Relaxed structures: Fm-3m ThN(100) on Fm-3m PaN(100)

1 cell of ThN(100) on 1 of PaN(100), with [01-1] along [011]; the film is strained by −4.4% and −4.4% in the plane and +3.6% along its normal. The learned potential PET-MAD placed the film on the substrate, for up to three pairs of terminations. DFT then relaxed up to 6 Å on each side of the interface, with the rest of the substrate held and the rest of the film rigid, and the same atoms of each slab alone.

The interface (10 N, 5 Pa and 5 Th atoms), relaxed in r2SCAN+rVV10:
20
Lattice="3.4898 0 0 0 3.4898 0 0 0 35.84" pbc="T T F"
N 1.714 1.745 6.513
Pa 3.482 3.482 6.589
N 3.479 3.489 8.88
Pa 1.743 1.738 8.972
Pa 0 0 11.422
N 1.745 1.745 11.422
N 0.004 0 13.88
Pa 1.747 1.745 13.882
N 1.748 1.745 16.342
Pa 0.002 0 16.364
N 0.002 0.001 18.831
Th 1.748 1.746 18.907
Th 0.002 0.001 21.494
N 1.747 1.746 21.576
N 0.002 0.001 24.154
Th 1.747 1.746 24.154
Th 0.003 3.487 26.743
N 1.75 1.746 26.915
N 0.007 0.003 29.239
Th 1.75 1.743 29.377

The slab of Fm-3m PaN(100) alone (5 N and 5 Pa atoms), relaxed in r2SCAN+rVV10:
10
Lattice="3.4898 0 0 0 3.4898 0 0 0 23.04" pbc="T T F"
N 1.714 1.745 6.611
Pa 3.482 3.482 6.688
N 3.479 3.489 8.979
Pa 1.743 1.738 9.07
Pa 0 0 11.521
N 1.745 1.745 11.521
N 0.001 0.001 13.998
Pa 1.746 1.746 13.969
Pa 0 0.002 16.395
N 1.742 1.75 16.491

The strained slab of Fm-3m ThN(100) alone (5 N and 5 Th atoms), relaxed in r2SCAN+rVV10:
10
Lattice="3.4898 0 0 0 3.4898 0 0 0 24" pbc="T T F"
N 3.475 0.013 6.793
Th 1.73 1.758 6.754
N 1.73 1.758 9.29
Th 3.475 0.014 9.407
N 3.475 0.013 11.997
Th 1.73 1.758 11.997
Th 3.475 0.009 14.586
N 1.733 1.758 14.757
N 3.479 0.014 17.082
Th 1.732 1.754 17.22
